Relaxed crystal structures

La2ReN3 (Immm), relaxed in r2SCAN:
{"group": "Immm", "cell": {"a": 3.703, "b": 3.932, "c": 12.971}, "sites": [["La", "4i", 0, 0, 0.3533], ["Re", "2a", 0, 0, 0], ["N", "2d", 0.5, 0, 0.5], ["N", "4i", 0, 0, 0.1554]]}

LaReN3 (Pm-3m), relaxed in r2SCAN:
{"group": "Pm-3m", "cell": {"a": 3.949}, "sites": [["La", "1a", 0, 0, 0], ["Re", "1b", 0.5, 0.5, 0.5], ["N", "3c", 0, 0.5, 0.5]]}

Mg3ReN4 (I-42m), relaxed in r2SCAN:
{"group": "I-42m", "cell": {"a": 4.802, "c": 9.019}, "sites": [["Re", "2a", 0, 0, 0], ["Mg", "2b", 0, 0, 0.5], ["Mg", "4d", 0, 0.5, 0.25], ["N", "8i", 0.2279, 0.2279, 0.115]]}

Be3ReN4 (I-42m), relaxed in r2SCAN:
{"group": "I-42m", "cell": {"a": 4.17, "c": 8.179}, "sites": [["Re", "2a", 0, 0, 0], ["Be", "2b", 0, 0, 0.5], ["Be", "4d", 0, 0.5, 0.25], ["N", "8i", 0.2595, 0.2595, 0.1285]]}

ReSi2N4 (R3m), relaxed in r2SCAN:
{"group": "R3m", "cell": {"a": 2.904, "c": 30.52}, "sites": [["Re", "3a", 0, 0, 0], ["Si", "3a", 0, 0, 0.764], ["Si", "3a", 0, 0, 0.5693], ["N", "3a", 0, 0, 0.7072], ["N", "3a", 0, 0, 0.6262], ["N", "3a", 0, 0, 0.4467], ["N", "3a", 0, 0, 0.2201]]}

Al2ReN4 (I-4), relaxed in r2SCAN:
{"group": "I-4", "cell": {"a": 4.566, "c": 8.652}, "sites": [["Re", "2a", 0, 0, 0], ["Al", "2b", 0, 0, 0.5], ["Al", "2c", 0, 0.5, 0.25], ["N", "8g", 0.2156, 0.2777, 0.1089]]}

Be3ReN4 (P-43m), relaxed in r2SCAN:
{"group": "P-43m", "cell": {"a": 4.143}, "sites": [["Re", "1a", 0, 0, 0], ["Be", "3c", 0, 0.5, 0.5], ["N", "4e", 0.2586, 0.2586, 0.2586]]}
